Relaxed structures: Co(0001) on NbN(001) (rock salt structure)

The metal film is strained to fit the substrate, and the learned potential PET-MAD placed it. DFT then relaxed the substrate's upper half and the film's two nearest planes, with the rest of the film rigid.

The substrate's slab alone (20 N and 20 Nb atoms), relaxed in r2SCAN+rVV10:
40
Lattice="3.1134 3.1134 0 -6.2269 9.3404 0 0 0 26.2146" pbc="T T F"
N 1.54 1.564 5.5
N -1.573 4.677 5.5
N 1.54 4.677 5.5
N -4.687 7.791 5.5
N -1.573 7.791 5.5
Nb -0.018 3.12 5.794
Nb 3.095 3.12 5.794
Nb -3.132 6.233 5.794
Nb -0.018 6.233 5.794
Nb -3.132 9.346 5.794
N 0 0 7.846
Nb 1.557 1.557 7.847
N 0 3.114 7.846
Nb -1.557 4.67 7.847
Nb 1.557 4.67 7.847
N -3.113 6.227 7.846
N 0 6.227 7.846
Nb -4.67 7.784 7.847
Nb -1.557 7.784 7.847
N -3.114 9.34 7.846
N 1.473 4.507 10.036
N -1.503 4.831 10.038
N -4.847 7.685 10.04
N -1.433 7.831 10.044
N 1.582 1.607 10.052
Nb -0.162 3.06 10.144
Nb 0.165 6.254 10.149
Nb -3.206 9.198 10.148
Nb -3.108 6.379 10.152
Nb -6.172 9.385 10.159
Nb 1.529 1.546 12.122
Nb -1.586 4.684 12.118
Nb 1.593 4.678 12.122
Nb -4.648 7.809 12.126
Nb -1.549 7.775 12.121
N 0.006 3.142 12.402
N -3.122 6.243 12.423
N 0.009 6.217 12.407
N -3.098 9.359 12.401
N -3.124 12.433 12.426

The substrate's slab alone (20 N and 20 Nb atoms), relaxed in r2SCAN+rVV10:
40
Lattice="3.1134 3.1134 0 -6.2269 9.3404 0 0 0 26.2146" pbc="T T F"
N 1.54 1.564 5.5
N -1.573 4.677 5.5
N 1.54 4.677 5.5
N -4.687 7.791 5.5
N -1.573 7.791 5.5
Nb -0.018 3.12 5.794
Nb 3.095 3.12 5.794
Nb -3.132 6.233 5.794
Nb -0.018 6.233 5.794
Nb -3.132 9.346 5.794
N 0 0 7.846
Nb 1.557 1.557 7.847
N 0 3.114 7.846
Nb -1.557 4.67 7.847
Nb 1.557 4.67 7.847
N -3.113 6.227 7.846
N 0 6.227 7.846
Nb -4.67 7.784 7.847
Nb -1.557 7.784 7.847
N -3.114 9.34 7.846
N -1.535 4.689 10.053
N 1.579 4.689 10.053
N -4.648 7.803 10.053
N -1.535 7.803 10.053
N -4.648 10.916 10.053
Nb 0.02 3.131 10.184
Nb -3.094 6.245 10.184
Nb 0.02 6.245 10.184
Nb -6.207 9.359 10.184
Nb -3.094 9.358 10.184
Nb 1.538 1.547 12.151
Nb -1.575 4.66 12.151
Nb 1.538 4.66 12.151
Nb -4.689 7.774 12.151
Nb -1.575 7.774 12.151
N -0.017 3.105 12.46
N 3.096 3.105 12.46
N -3.131 6.218 12.46
N -0.017 6.218 12.46
N -3.131 9.332 12.46

The strained film alone (36 Co atoms), relaxed in r2SCAN+rVV10:
36
Lattice="3.1134 3.1134 0 -6.2269 9.3404 0 0 0 26.2146" pbc="T T F"
Co 0.701 0.904 14.484
Co -1.028 2.634 14.484
Co 1.393 3.326 14.484
Co -2.758 4.364 14.484
Co -0.336 5.056 14.484
Co -2.066 6.785 14.484
Co -3.796 8.515 14.484
Co -1.374 9.207 14.484
Co -3.104 10.937 14.484
Co 0.38 2.312 16.396
Co 2.802 3.004 16.396
Co -1.35 4.042 16.396
Co 1.072 4.734 16.396
Co -3.079 5.772 16.396
Co -0.658 6.463 16.396
Co -4.809 7.501 16.396
Co -2.388 8.193 16.396
Co -4.117 9.923 16.396
Co 0.698 0.903 18.426
Co -1.032 2.633 18.426
Co 1.39 3.325 18.426
Co -2.761 4.362 18.426
Co -0.34 5.054 18.426
Co -2.07 6.784 18.426
Co -3.799 8.514 18.426
Co -1.378 9.205 18.426
Co -3.107 10.935 18.426
Co 0.352 2.287 20.43
Co 2.774 2.979 20.43
Co -1.378 4.016 20.43
Co 1.044 4.708 20.43
Co -3.107 5.746 20.43
Co -0.686 6.438 20.43
Co -4.837 7.476 20.43
Co -2.416 8.168 20.43
Co -4.145 9.897 20.43
